Relaxed structures: amorphous SiO2/HfO2 with an oxide layer of 50% Cs and 50% V

Each slab has the added oxide between SiO2 below and HfO2 above. Learned potentials melted, quenched and relaxed it. DFT then relaxed only its middle, for up to 12 steps.

A slab (Cs4Hf24O108Si24V4), relaxed in r2SCAN:
164
Lattice="10.5 0 0 0 10.5 0 0 0 30" pbc="T T F"
O 1.223 1.496 5.149
O 0.797 4.043 5.142
O 8.543 4.627 5.118
O 10.306 6.548 5.14
O 3.434 2.932 5.433
O 5.775 4.204 5.378
O 0.224 9.252 5.477
Si 10.056 5 5.622
Si 1.808 2.898 5.758
Si 1.114 0.074 5.93
Si 7.151 4.893 5.942
O 6.842 6.506 5.974
O 2.092 7.518 5.97
Si 0.482 7.724 6.022
O 2.669 10.062 5.983
Si 4.738 3.371 6.336
O 4.549 8.046 6.28
Si 3.081 8.616 6.617
Si 5.918 7.465 6.911
O 5.706 2.26 7.106
O 0.391 0.531 7.298
O 10.038 4.964 7.253
O 1.788 3.089 7.395
O 7.397 4.171 7.388
O 6.677 8.809 7.393
O 8.363 1.619 7.483
O 4.088 4.281 7.532
O 0.072 7.45 7.597
Si 7.131 2.637 7.873
Si 9.507 0.617 8.106
O 5.611 6.534 8.203
O 2.691 8.867 8.183
O 8.942 9.605 8.21
Si 2.647 4.184 8.268
O 1.87 5.605 8.257
Si 0.286 5.98 8.278
Si 7.537 9.067 8.738
O 7.163 2.527 9.461
Si 6.635 6.304 9.518
O 7.573 7.648 9.539
O 9.756 1.166 9.601
Si 2.908 9.575 9.584
O 4.347 10.338 9.638
O 2.593 3.715 9.799
O 7.75 5.16 9.789
O 10.22 6.021 9.756
O 6.873 10.003 9.895
O 1.845 0.212 10.072
O 5.011 2.976 10.309
O 9.87 3.644 10.613
Si 9.171 5.15 10.667
O 2.875 8.412 10.735
Si 5.534 10.342 10.741
O 5.619 6.144 10.787
Si 9.572 2.08 10.92
Si 6.589 2.558 10.999
Si 3.606 3.284 10.959
Si 1.801 0.87 11.565
O 5.872 1.148 11.593
O 8.139 2.023 11.651
O 2.85 2.098 11.792
O 0.308 1.433 11.883
O 4.991 9.328 11.936
O 3.874 4.505 12.036
Si 5.412 5.112 12.029
O 6.453 3.861 12.093
O 9.07 5.74 12.114
Si 3.414 8.911 12.177
O 2.433 10.192 12.577
Cs 8.174 8.287 12.739
O 3.372 7.752 13.297
O 5.491 6.044 13.369
Cs 0.853 4.654 13.537
Si 4.499 7.001 14.226
Cs 5.405 1.726 14.376
O 5.419 8.236 14.811
O 3.793 6.185 15.401
O 10.217 2.694 15.59
O 7.313 9.892 15.77
O 7.73 7.219 16.051
O 7.579 2.054 16.246
V 6.538 8.453 16.161
V 9.006 2.904 16.658
Cs 1.421 0.311 17.086
O 8.856 4.564 17.325
Hf 3.982 5.898 17.393
O 5.676 7.285 17.416
O 2.51 4.6 17.592
O 9.087 9.586 17.638
O 5.846 9.684 17.602
O 5.646 4.705 17.654
Hf 7.301 5.94 17.678
Hf 7.489 0.501 17.775
O 3.361 7.889 18.047
O 9.344 2.077 18.141
V 4.624 8.823 18.729
O 6.651 1.965 19.043
O 0.077 7.802 19.008
O 7.794 7.214 19.061
V 9.482 9.054 19.235
O 3.955 10.273 19.301
Hf 9.454 3.869 19.547
Hf 2.225 4.192 19.512
O 0.428 5.264 19.468
O 4.008 5.427 19.503
O 7.508 4.744 19.565
O 7.785 10.184 19.587
O 0.157 10.278 19.579
O 3.729 2.77 19.746
O 0.84 2.741 19.817
Hf 5.611 3.813 19.805
O 5.132 7.986 20.136
O 8.999 2.502 20.875
Hf 7.663 6.457 20.932
Hf 0.418 6.799 20.88
Hf 4.089 1.134 20.957
Hf 7.385 1.141 20.964
Hf 0.274 1.173 21.015
O 2.166 7.763 20.954
Hf 3.787 6.695 21.078
O 9.193 7.888 21.056
O 5.75 2.577 21.322
O 2.209 0.529 21.439
O 2.259 5.203 21.407
O 9.247 5.282 21.379
O 5.759 5.461 21.381
O 5.685 0.012 21.483
O 9.152 0.131 21.607
O 0.447 1.265 23.111
O 3.953 1.262 23.106
O 7.458 1.262 23.106
O 0.457 6.517 23.12
O 3.963 6.517 23.111
O 7.457 6.515 23.115
O 0.454 3.991 23.309
O 3.957 3.988 23.297
O 7.457 3.987 23.306
O 0.452 9.237 23.312
O 3.953 9.237 23.305
O 7.457 9.234 23.307
Hf 2.208 5.107 23.595
Hf 5.707 5.106 23.594
Hf 9.204 5.107 23.601
Hf 2.203 10.354 23.594
Hf 5.705 10.351 23.588
Hf 9.203 10.354 23.595
Hf 0.453 2.519 24.695
Hf 3.955 2.519 24.688
Hf 7.454 2.514 24.692
Hf 0.454 7.77 24.705
Hf 3.956 7.768 24.698
Hf 7.455 7.767 24.701
O 2.203 1.227 25.062
O 5.706 1.223 25.057
O 9.201 1.224 25.068
O 2.208 3.667 25.117
O 5.702 3.665 25.118
O 9.203 3.666 25.125
O 2.213 6.475 25.07
O 5.706 6.473 25.071
O 9.204 6.474 25.077
O 2.204 8.918 25.125
O 5.704 8.916 25.121
O 9.203 8.918 25.129

A slab (Cs4Hf24O108Si24V4), relaxed in r2SCAN:
164
Lattice="10.5 0 0 0 10.5 0 0 0 30" pbc="T T F"
O 4.267 8.167 5.117
O 4.216 2.88 5.245
O 5.078 5.465 5.17
O 3.462 0.288 5.36
O 1.594 2.156 5.639
O 9.48 2.924 5.557
O 6.843 3.628 5.609
Si 5.203 6.975 5.796
O 1.657 8.867 5.756
Si 3.172 1.799 5.916
Si 5.261 3.991 5.87
O 6.788 7.422 5.898
Si 3.259 9.254 5.867
O 10.28 0.239 5.992
O 8.656 5.58 6.079
O 9.494 8.159 6.128
Si 0.085 1.847 6.188
Si 8.335 3.964 6.184
Si 0.212 9.227 6.479
Si 8.275 7.118 6.56
O 4.516 6.729 7.236
O 3.715 9.208 7.438
O 3.427 1.845 7.527
O 4.916 3.97 7.482
O 0.013 2.103 7.79
O 8.313 3.641 7.764
O 0.502 9.185 8.098
O 8.092 7.309 8.18
Si 3.869 7.798 8.235
Si 4.4 2.756 8.456
Si 9.313 2.744 8.658
O 2.362 7.375 8.663
O 5.733 1.923 8.851
Si 1.026 8.079 9.145
O 10.436 6.865 9.168
O 8.34 1.591 9.327
Si 8.921 7.275 9.574
O 3.464 3.092 9.745
O 4.681 7.726 9.65
O 10.072 3.607 9.795
Si 6.898 1.985 9.953
O 8.052 6.208 10.44
O 1.225 8.913 10.507
O 7.128 3.454 10.629
O 9.148 8.555 10.576
O 6.271 1.172 11.217
Si 2.982 2.682 11.25
Si 0.016 3.961 11.296
Si 4.731 8.014 11.253
O 4.499 9.61 11.342
O 0.065 5.564 11.537
Si 10.456 9.127 11.54
O 2.817 1.093 11.604
O 1.534 3.38 11.596
O 6.245 7.64 11.768
Si 7.4 6.543 11.88
O 4.346 3.067 12.118
Si 7.632 3.707 12.157
O 9.243 3.492 12.265
O 10.149 10.459 12.262
O 3.766 7.346 12.366
Si 3.699 10.486 12.42
Si 5.539 1.985 12.451
O 6.98 5.132 12.554
O 0.396 7.933 12.656
Si 10.13 6.544 12.763
O 8.57 7.023 12.888
O 6.809 2.704 13.175
O 4.821 0.823 13.311
O 2.959 9.555 13.499
Cs 7.781 10.005 13.832
O 10.387 5.598 14.051
V 3.29 7.855 14.143
O 2.805 5.942 14.198
V 1.404 5.262 14.881
O 4.733 7.947 15.135
O 2.11 8.06 15.3
O 1.661 3.677 15.355
Cs 1.222 0.591 15.508
Cs 5.474 4.154 15.844
O 7.064 1.603 16.349
O 1.015 5.905 16.394
O 6.297 9.468 16.73
Si 5.119 8.365 16.775
O 8.868 10.328 16.991
Cs 8.718 6.131 17.317
O 3.733 9.062 17.312
V 7.338 0.372 17.357
O 3.369 2.769 17.444
O 3.26 5.81 17.392
Hf 2.011 4.139 17.544
Hf 2.079 7.51 17.468
O 0.553 8.984 17.579
O 5.497 7.117 17.705
O 0.416 3.615 18.653
O 0.939 6.731 18.828
V 10.02 9.465 18.835
O 5.273 0.778 19.014
O 7.817 1.077 18.985
O 8.655 8.428 19.046
O 10.375 0.702 19.112
O 8.11 4.02 19.113
O 5.34 4.207 19.065
O 2.707 0.737 19.171
Hf 4.279 5.94 19.281
O 3.13 7.774 19.295
Hf 4.136 2.486 19.407
O 2.841 4.31 19.398
Hf 4.011 9.676 19.425
Hf 9.335 2.504 19.515
O 0.496 9.193 20.31
O 5.876 6.326 20.384
O 5.754 9.253 20.403
Hf 6.852 4.333 20.59
Hf 1.462 0.71 20.71
Hf 6.721 0.725 20.693
Hf 1.523 7.349 20.707
Hf 7.301 7.817 20.722
Hf 1.389 4.165 20.804
O 5.665 2.502 20.856
O 0.293 2.454 20.98
O 2.868 2.402 21.114
O 0.41 5.808 21.141
O 3.063 6.001 21.137
O 8.168 2.43 21.173
O 8.153 6.019 21.182
O 2.927 9.63 21.16
O 8.132 9.641 21.243
O 1.769 0.746 22.813
O 7.019 0.743 22.814
O 1.769 4.244 22.815
O 7.017 4.245 22.815
O 1.769 7.745 22.812
O 7.02 7.741 22.812
O 4.297 0.745 23.014
O 9.549 0.742 23.013
O 4.297 4.248 23.013
O 9.547 4.239 23.014
O 4.298 7.745 23.011
O 9.548 7.742 23.011
Hf 3.187 2.496 23.298
Hf 8.436 2.491 23.299
Hf 3.186 5.997 23.298
Hf 8.437 5.992 23.298
Hf 3.187 9.494 23.298
Hf 8.438 9.493 23.298
Hf 0.525 0.741 24.401
Hf 5.772 0.743 24.4
Hf 0.523 4.24 24.401
Hf 5.772 4.245 24.401
Hf 0.522 7.741 24.399
Hf 5.774 7.743 24.399
O 1.821 2.492 24.771
O 4.627 2.497 24.826
O 7.067 2.493 24.77
O 9.879 2.49 24.826
O 1.821 5.995 24.772
O 4.63 5.997 24.825
O 7.071 5.996 24.772
O 9.88 5.991 24.823
O 1.821 9.493 24.771
O 4.629 9.493 24.825
O 7.069 9.496 24.77
O 9.879 9.491 24.825

A slab (Cs4Hf24O108Si24V4), relaxed in r2SCAN:
164
Lattice="10.5 0 0 0 10.5 0 0 0 30" pbc="T T F"
O 6.141 0.869 5.075
O 4.824 8.987 5.196
O 6.362 3.542 5.301
O 5.346 5.989 5.253
O 8.602 1.873 5.362
O 3.577 0.885 5.695
Si 7.016 2.098 5.702
Si 4.957 0.007 5.803
O 0.947 1.643 5.836
O 10.083 3.88 5.825
O 1.465 5.712 5.929
O 9.335 6.486 5.886
Si 5.143 7.518 5.863
Si 9.977 2.309 6.171
Si 5.979 4.816 6.231
O 6.708 7.78 6.343
Si 10.425 5.354 6.381
Si 2.174 0.802 6.516
O 1.809 9.721 6.487
O 3.753 7.246 6.726
Si 7.979 6.825 6.761
O 7.331 5.355 6.95
Si 2.366 6.455 7.08
O 6.782 2.084 7.314
O 5.356 10.391 7.401
O 5.014 4.557 7.512
O 1.222 7.476 7.625
O 9.706 1.882 7.717
Si 1.21 9.049 7.835
O 10.347 5.186 7.997
O 2.41 1.189 8.112
O 8.545 7.534 8.081
O 10.334 9.829 8.11
Si 6.513 0.741 8.171
O 2.702 5.34 8.207
O 7.905 10.429 8.19
Si 9.359 0.531 8.551
Si 4.13 4.897 8.828
O 2.197 9.275 9.087
Si 2.45 0.305 9.494
Si 10.392 5.35 9.627
O 6.198 1.17 9.692
O 4.071 3.541 9.724
Si 8.405 7.42 9.657
O 4.691 6.055 9.827
O 8.829 5.87 10.014
O 9.335 0.976 10.113
O 6.915 7.861 10.132
O 3.845 0.301 10.239
O 0.166 3.826 10.199
O 9.389 8.494 10.349
O 0.854 6.3 10.461
O 1.348 0.742 10.571
Si 5.226 0.695 10.896
Si 10.43 0.856 11.316
Si 3.991 3.343 11.345
Si 4.346 6.233 11.434
Cs 7.7 3.596 11.521
Si 6.515 8.395 11.621
O 5.882 9.913 11.641
O 2.442 3.106 11.682
Si 0.871 3.542 11.661
O 2.851 6.641 11.697
O 4.942 2.06 11.773
O 4.628 4.69 12.026
Si 9.478 8.616 11.979
O 5.42 7.282 12.107
O 0.006 2.237 12.188
Si 1.245 6.428 12.255
O 9.981 10.141 12.268
O 10.457 7.492 12.493
O 7.903 8.421 12.484
O 0.692 4.848 12.552
O 1.792 6.645 13.846
O 1.367 9.285 14.512
V 1.627 7.825 15.155
Cs 5.43 6.205 15.361
Cs 0.67 1.325 15.999
O 3.107 7.83 16.038
O 0.275 7.376 16.194
O 3.406 2.913 16.354
Cs 6.401 2.189 16.598
O 7.876 7.873 16.927
O 5.442 9.785 16.866
O 8.093 10.488 17.223
V 6.982 9.268 17.519
O 2.096 9.981 17.63
V 3.48 3.674 17.8
O 5.036 4.51 17.78
O 2.328 4.894 17.81
Hf 9.661 7.378 17.803
Hf 3.811 8.745 17.774
O 5.375 7.418 17.858
O 8.824 5.544 18.498
O 9.794 9.008 18.916
O 3.098 2.245 19.021
O 7.445 1.735 19.247
O 6.971 9.487 19.247
Hf 5.196 6.024 19.306
O 0.419 6.858 19.314
O 3.341 7.223 19.294
Hf 2.044 0.377 19.378
O 0.081 1.195 19.379
O 0.418 4.042 19.36
O 3.811 9.825 19.503
Hf 8.768 0.245 19.618
O 7.083 6.9 19.721
Hf 1.789 5.426 19.857
O 3.78 4.648 20.043
O 6.628 4.553 20.058
V 8.232 5.498 20.074
Hf 0.127 2.838 20.843
O 1.61 9.384 20.757
Hf 7.125 2.731 20.886
Hf 0.031 8.139 20.875
Hf 3.43 2.923 21.018
O 8.818 4.042 20.98
Hf 3.543 8.392 21.021
Hf 6.843 8.427 21.078
O 8.749 9.339 21.176
O 1.896 1.536 21.314
O 5.259 2.061 21.346
O 8.943 6.631 21.324
O 5.137 6.875 21.298
O 8.818 1.51 21.384
O 1.736 4.078 21.434
O 1.769 6.869 21.453
O 5.254 9.405 21.503
O 0.035 2.703 23.073
O 3.528 2.706 23.071
O 7.037 2.703 23.07
O 0.034 7.952 23.068
O 3.529 7.955 23.068
O 7.036 7.953 23.066
O 0.038 0.176 23.263
O 3.537 0.18 23.262
O 7.038 0.178 23.264
O 0.039 5.425 23.264
O 3.536 5.429 23.263
O 7.038 5.427 23.258
Hf 5.289 6.545 23.549
Hf 1.786 1.297 23.556
Hf 5.288 1.295 23.554
Hf 8.789 1.294 23.556
Hf 1.787 6.546 23.554
Hf 8.789 6.544 23.551
Hf 0.038 3.959 24.657
Hf 3.537 3.962 24.654
Hf 7.039 3.961 24.651
Hf 0.037 9.208 24.653
Hf 3.536 9.211 24.652
Hf 7.038 9.207 24.651
O 1.786 2.67 25.028
O 5.286 2.67 25.022
O 8.788 2.667 25.026
O 1.784 7.919 25.024
O 5.287 7.919 25.017
O 8.786 7.916 25.02
O 1.79 5.112 25.084
O 5.29 5.111 25.078
O 8.786 5.11 25.08
O 1.788 10.361 25.082
O 5.287 10.359 25.081
O 8.788 10.357 25.082

A slab (Cs4Hf24O108Si24V4), relaxed in r2SCAN:
164
Lattice="10.5 0 0 0 10.5 0 0 0 30" pbc="T T F"
O 1.266 4.502 5.124
O 0.423 7.21 5.233
O 9.204 5.132 5.301
O 2.024 1.841 5.45
O 6.231 4.824 5.489
O 1.295 9.807 5.517
O 7.524 7.031 5.558
O 6.347 9.361 5.639
Si 0.225 5.643 5.689
O 9.134 9.117 5.672
O 3.734 3.728 5.833
Si 7.704 5.474 5.896
Si 2.143 3.384 5.953
Si 0.193 8.676 5.957
O 3.873 10.435 6.041
Si 7.675 8.526 6.119
Si 2.305 0.413 6.183
Si 4.957 4.532 6.518
Si 5.14 9.681 6.714
O 4.251 5.845 7.156
O 0.579 5.734 7.283
O 7.866 5.01 7.444
O 1.551 3.405 7.495
O 4.654 8.32 7.454
O 0.396 8.59 7.549
O 5.615 3.677 7.734
O 7.579 8.41 7.745
O 2.048 0.667 7.767
O 5.914 10.472 7.916
O 7.849 2.363 8.184
Si 4.088 7.032 8.243
Si 7.139 3.821 8.264
Si 1.022 4.642 8.407
O 2.556 7.418 8.594
Si 7.001 9.549 8.739
O 10.356 1.373 8.935
Si 1.189 8.236 8.897
Si 1.327 0.704 9.196
Si 8.772 1.479 9.242
O 8.246 10.47 9.169
O 10.208 4.676 9.409
O 2.196 4.877 9.503
O 4.841 6.562 9.576
O 0.114 7.35 9.723
O 1.321 9.636 9.706
O 7.149 4.28 9.803
O 6.384 8.877 10.045
O 2.139 1.546 10.281
Si 10.14 5.982 10.417
O 8.679 1.92 10.809
O 8.647 6.146 10.984
Si 2.096 4.914 11.143
Si 7.452 5.055 11.169
Si 4.77 6.463 11.201
O 4.839 10.41 11.549
O 3.437 5.646 11.614
O 0.769 5.798 11.584
Si 5.873 9.13 11.597
O 6.209 2.169 11.665
O 6.102 5.7 11.718
O 4.78 7.92 11.849
Si 2.134 1.935 11.89
O 1.768 3.535 11.856
Si 7.757 2.385 12.049
Cs 9.765 9.545 12.142
O 8.009 3.98 12.264
Si 5.064 1.263 12.37
O 3.682 2.04 12.422
O 7.029 9.345 12.621
O 1.246 1.038 12.798
O 8.077 1.647 13.468
O 5.545 0.995 13.921
O 4.083 6.277 14.075
Si 7.012 1.121 14.628
Cs 1.377 6.571 14.633
O 9.001 7.93 14.565
O 6.224 7.745 14.818
Cs 2.873 10.338 14.916
Cs 8.893 4.365 15.257
V 5.093 6.459 15.303
V 7.707 8.487 15.363
O 7.571 10.284 15.369
O 5.955 4.983 15.581
O 6.865 2.281 15.761
O 3.436 3.675 15.753
O 0.981 4.389 16.52
O 1.05 1.701 16.633
V 2.03 3.163 16.635
Hf 5.314 3.292 16.594
O 4.091 6.938 16.66
O 4.294 1.554 16.865
O 7.891 7.832 16.94
O 5.163 4.805 18.226
O 2.488 2.919 18.348
O 8.927 5.088 18.332
O 9.463 0 18.529
O 6.07 2.536 18.457
O 9.311 2.477 18.464
O 2.446 0.261 18.635
O 2.129 7.947 18.559
Hf 0.586 1.402 18.666
Hf 4.088 6.586 18.659
Hf 7.895 6.742 18.702
O 9.917 7.547 18.702
O 5.974 10.465 18.686
Hf 4.269 1.272 18.795
O 2.209 5.586 18.785
O 5.966 7.389 18.776
Hf 7.701 1.305 18.94
V 0.905 6.918 19.338
Hf 9.285 3.973 19.929
Hf 5.844 3.998 20.029
O 0.667 2.917 20.101
Hf 2.422 4.04 20.084
O 4.085 8.094 20.135
Hf 5.93 9.038 20.09
Hf 9.518 9.275 20.111
Hf 2.492 9.381 20.102
O 4.14 2.799 20.221
O 7.855 8.139 20.185
O 7.628 2.802 20.337
O 7.52 5.393 20.426
O 0.664 0.13 20.491
O 4.19 5.37 20.523
O 0.524 5.485 20.488
O 4.192 0.043 20.566
O 7.799 0.105 20.559
O 0.827 8.057 20.657
O 2.417 4.234 22.188
O 5.92 4.226 22.191
O 9.416 4.229 22.188
O 2.412 9.48 22.188
O 5.918 9.476 22.193
O 9.408 9.479 22.191
O 2.417 1.504 22.389
O 5.917 1.501 22.396
O 9.415 1.504 22.392
O 2.415 6.756 22.373
O 5.914 6.75 22.381
O 9.412 6.754 22.378
Hf 0.664 0.39 22.677
Hf 4.165 0.39 22.683
Hf 7.666 0.387 22.684
Hf 0.663 5.639 22.666
Hf 4.163 5.637 22.671
Hf 7.664 5.635 22.671
Hf 2.417 2.976 23.774
Hf 5.919 2.972 23.778
Hf 9.419 2.975 23.776
Hf 2.413 8.22 23.767
Hf 5.915 8.217 23.771
Hf 9.413 8.218 23.77
O 0.666 4.265 24.139
O 4.164 4.263 24.143
O 7.669 4.262 24.146
O 0.66 9.509 24.142
O 4.16 9.508 24.146
O 0.668 1.824 24.205
O 4.166 1.824 24.21
O 7.668 1.822 24.212
O 0.665 7.069 24.193
O 4.161 7.068 24.197
O 7.664 7.066 24.198
O 7.662 9.506 24.151

A slab (Cs4Hf24O108Si24V4), relaxed in r2SCAN:
164
Lattice="10.5 0 0 0 10.5 0 0 0 30" pbc="T T F"
O 4.432 2.27 5.074
O 1.666 3.479 5.191
O 6.175 0.134 5.359
O 9.395 3.806 5.418
O 7.003 2.709 5.492
O 8.606 9.774 5.743
Si 5.783 1.675 5.801
Si 3.135 2.977 5.807
O 7.207 5.324 6.034
O 6.801 7.912 6.016
Si 0.353 3.848 6.142
Si 7.929 3.869 6.144
O 0.163 8.031 6.066
Si 7.053 9.508 6.185
O 0.58 0.2 6.299
O 3.737 4.37 6.372
O 2.503 6.864 6.518
Si 10.016 9.482 6.482
O 2.725 1.775 6.812
O 0.433 5.36 6.759
Si 6.63 6.561 6.921
Si 0.928 6.899 6.972
Si 3.577 5.791 7.118
O 5.041 6.431 7.209
Si 1.262 1.297 7.302
O 0.365 2.667 7.289
O 5.627 1.62 7.435
O 8.175 3.65 7.731
O 6.676 9.743 7.758
O 9.646 9.429 8.05
O 7.392 6.573 8.365
Si 6.426 0.661 8.493
O 2.892 5.455 8.549
O 0.65 7.372 8.527
O 1.536 0.612 8.73
O 7.923 1.244 8.756
Si 8.338 2.776 9.09
Si 10.123 8.461 9.252
O 5.507 0.497 9.794
O 9.801 2.826 9.784
O 9.371 5.296 9.821
Si 8.139 6.354 9.776
Si 2.834 5.17 10.113
O 8.898 7.769 10.053
O 7.267 3.248 10.235
O 1.507 4.23 10.192
Si 1.405 0.089 10.252
O 0.23 9.483 10.36
Si 10.393 4.178 10.502
O 4.373 4.718 10.517
O 6.911 6.021 10.783
O 2.698 9.729 10.775
O 2.562 6.438 11.103
Si 5.142 0.798 11.327
O 1.262 1.34 11.302
Si 5.598 5.328 11.447
O 3.854 1.782 11.495
Si 7.119 2.93 11.834
O 6.399 1.482 12.044
O 10.295 4.309 12.078
O 4.858 9.902 12.129
O 4.904 6.483 12.349
Si 3.277 9.562 12.294
Si 2.47 1.677 12.361
O 6.121 4.099 12.369
Si 3.299 6.624 12.545
O 8.445 2.729 12.665
O 2.988 8.155 13.012
O 2.614 0.258 13.207
O 2.262 2.937 13.306
O 2.822 5.534 13.599
V 9.556 3.859 13.718
Cs 8.394 0.012 13.953
O 8.444 4.944 14.109
Si 2.108 4.249 14.307
O 0.564 4.646 14.482
O 9.641 2.489 14.88
O 2.849 3.969 15.702
Cs 9.71 6.914 15.889
Cs 6.201 3.714 16.001
O 6.997 9.629 16.196
Cs 2.404 9.985 16.289
V 9.676 2.711 16.733
O 9.268 4.284 16.773
O 0.775 2.014 17.139
O 4.29 5.73 17.131
O 4.93 0.676 17.21
O 8.318 1.756 17.172
V 2.868 4.835 17.342
O 1.49 5.805 17.33
O 4.765 8.453 17.255
V 5.932 9.733 17.413
O 3.115 3.404 18.472
Hf 4.693 7.097 18.822
O 2.568 8.328 18.82
O 6.686 8.35 18.786
O 6.347 2.884 18.93
O 9.862 8.161 18.948
O 6.453 0.309 19.012
O 9.775 2.938 18.971
O 6.399 5.824 19.031
O 9.864 0.427 19.09
O 2.813 0.668 19.063
O 9.806 5.715 19.11
Hf 4.692 1.623 19.189
Hf 0.987 1.685 19.185
O 2.988 5.871 19.235
Hf 8.113 1.735 19.311
Hf 1.103 6.963 19.371
Hf 8.167 6.963 19.473
O 4.628 8.405 20.414
Hf 2.812 9.567 20.444
O 1.232 3.178 20.526
Hf 6.307 4.318 20.496
Hf 9.867 4.286 20.522
Hf 9.89 9.533 20.543
Hf 2.968 4.357 20.568
Hf 6.406 9.491 20.584
O 4.543 3.08 20.655
O 8.082 3.173 20.767
O 1.106 8.367 20.849
O 4.679 0.397 20.897
O 8.135 8.348 20.907
O 1.103 0.396 20.953
O 8.089 0.407 20.971
O 4.689 5.605 21.03
O 1.111 5.66 20.985
O 8.095 5.653 21.014
O 2.874 4.491 22.652
O 6.373 4.494 22.65
O 9.882 4.493 22.652
O 2.875 9.742 22.651
O 6.376 9.745 22.651
O 9.883 9.741 22.652
O 2.874 1.77 22.847
O 6.371 1.772 22.844
O 9.872 1.77 22.849
O 6.371 7.021 22.848
O 9.868 7.019 22.85
O 2.871 7.019 22.851
Hf 1.123 0.656 23.135
Hf 4.622 0.658 23.135
Hf 8.121 0.66 23.136
Hf 1.12 5.907 23.138
Hf 4.62 5.909 23.137
Hf 8.119 5.908 23.138
Hf 2.874 3.243 24.236
Hf 6.372 3.244 24.235
Hf 9.875 3.243 24.236
Hf 2.872 8.494 24.237
Hf 6.372 8.494 24.236
Hf 9.872 8.493 24.237
O 1.124 4.538 24.611
O 4.622 4.539 24.609
O 8.123 4.537 24.607
O 1.124 9.787 24.609
O 4.621 9.789 24.608
O 8.123 9.788 24.606
O 1.123 2.097 24.659
O 4.624 2.097 24.661
O 8.12 2.098 24.66
O 1.119 7.347 24.661
O 4.622 7.349 24.662
O 8.117 7.347 24.664

A slab (Cs4Hf24O108Si24V4), relaxed in r2SCAN:
164
Lattice="10.5 0 0 0 10.5 0 0 0 30" pbc="T T F"
O 7.487 4.775 5.059
O 4.785 4.361 5.168
O 6.222 2.207 5.331
O 2.153 3.563 5.528
O 9.976 4.324 5.492
O 9.567 6.902 5.524
Si 6.265 3.812 5.617
O 1.538 8.068 5.744
O 0.274 1.742 5.818
Si 8.825 5.439 5.822
O 9.984 9.557 5.913
O 6.051 10.086 5.891
O 8.296 1.01 5.984
Si 0.625 3.317 6.062
Si 3.409 4.463 6.051
O 2.889 5.972 6.073
O 4.306 8.141 6.148
Si 6.728 1.001 6.315
Si 10.488 8.053 6.262
Si 9.77 0.587 6.405
Si 2.859 7.511 6.512
Si 5.507 8.925 6.894
O 6.395 3.799 7.237
O 8.242 5.737 7.308
O 6.797 7.999 7.332
O 0.604 3.731 7.616
O 3.838 4.085 7.585
O 6.477 1.127 7.943
O 0.049 7.833 7.914
O 9.853 0.628 8.012
Si 7.15 6.618 8.125
O 2.609 7.785 8.096
Si 5.287 4.387 8.247
O 4.895 9.647 8.212
O 5.663 5.964 8.313
Si 1.302 8.264 8.886
Si 5.492 0.408 9.05
O 1.434 9.888 9.019
Si 0.374 3.598 9.177
Si 0.308 0.547 9.321
O 9.339 4.029 9.499
O 0.795 2.082 9.621
O 7.823 6.345 9.643
O 5.395 3.874 9.731
O 4.455 1.481 9.773
O 1.31 4.742 9.839
O 1.257 7.442 10.288
O 6.238 10.206 10.274
Si 8.653 5.174 10.447
Si 4.718 2.815 10.723
O 10.173 10.455 10.652
Si 0.992 5.94 10.88
O 9.899 5.894 11.242
O 8.343 1.618 11.391
O 3.508 3.535 11.546
O 7.832 4.295 11.55
O 8.132 9.353 11.729
Si 6.521 9.512 11.7
O 5.884 2.512 11.78
Si 9.113 0.215 11.892
O 5.596 8.261 12.024
Si 7.459 2.8 12.056
O 1.898 5.616 12.175
O 4.509 5.965 12.216
Si 3.346 4.895 12.499
O 6.193 0.109 12.89
Si 5.337 7.058 13.161
Cs 1.93 10.108 13.189
O 9.777 0.249 13.332
O 7.542 2.552 13.703
O 6.681 6.561 13.784
Cs 9.282 7.53 13.879
O 3.389 4.499 14.07
V 6.537 1.146 14.248
O 4.268 7.635 14.316
O 5.085 1.56 14.838
O 2.412 2.18 15.251
O 7.414 0.281 15.365
Cs 10.05 2.069 15.52
V 2.948 3.733 15.64
O 3.577 9.757 15.743
Si 4.166 8.243 15.848
O 0.451 8.94 15.996
Cs 6.343 5.389 16.401
Hf 3.8 1.062 16.54
O 1.95 4.758 16.545
O 5.679 8.39 16.466
O 4.212 3.244 16.572
O 9.327 4.76 16.683
O 3.251 7.315 16.833
O 8.533 8.081 16.915
Hf 7.162 9.589 17.034
V 10.113 8.774 17.357
O 5.612 0.639 17.526
O 9.107 10.454 17.488
O 2.293 1.054 17.689
Hf 2.159 6.192 18.116
V 9.373 4.345 18.238
O 9.418 2.646 18.35
O 0.415 7.501 18.31
O 7.773 4.677 18.911
O 3.595 5.137 18.895
O 0.509 4.825 18.968
O 7.265 9.733 19.084
O 0.37 9.809 19.068
Hf 9.197 0.689 19.406
O 3.927 10.236 19.44
Hf 2.04 0.713 19.587
Hf 5.768 0.752 19.567
O 5.314 2.649 19.859
O 2.381 7.489 19.959
O 7.594 1.687 20.11
O 2.564 2.513 20.233
O 0.254 1.611 20.281
O 5.666 7.619 20.309
Hf 3.928 4.038 20.471
O 9.161 7.447 20.456
Hf 0.477 8.34 20.469
Hf 7.296 3.651 20.573
Hf 0.624 3.584 20.659
Hf 7.475 8.445 20.723
Hf 3.993 8.601 20.652
O 9.211 4.245 21.102
O 2.058 9.797 21.148
O 9.092 9.942 21.079
O 2.128 4.804 21.214
O 5.73 4.779 21.172
O 5.734 10.01 21.2
O 0.43 3.43 22.776
O 3.932 3.427 22.775
O 7.427 3.429 22.774
O 0.434 8.68 22.78
O 3.928 8.678 22.774
O 7.429 8.678 22.777
O 0.429 0.708 22.973
O 3.928 0.707 22.973
O 7.429 0.705 22.971
O 0.43 5.958 22.971
O 3.93 5.956 22.969
O 7.43 5.957 22.971
Hf 2.179 4.844 23.257
Hf 5.679 4.844 23.258
Hf 9.179 4.845 23.258
Hf 2.178 10.093 23.262
Hf 5.677 10.094 23.259
Hf 9.179 10.095 23.262
Hf 0.429 2.181 24.361
Hf 3.929 2.181 24.362
Hf 7.428 2.182 24.359
Hf 0.431 7.429 24.363
Hf 3.93 7.43 24.359
Hf 7.43 7.43 24.362
O 2.18 3.476 24.733
O 5.679 3.478 24.735
O 9.176 3.477 24.732
O 2.183 8.725 24.739
O 5.677 8.727 24.733
O 9.178 8.726 24.737
O 2.177 1.034 24.788
O 5.679 1.035 24.783
O 9.178 1.036 24.786
O 2.181 6.283 24.784
O 5.68 6.285 24.783
O 9.181 6.285 24.785
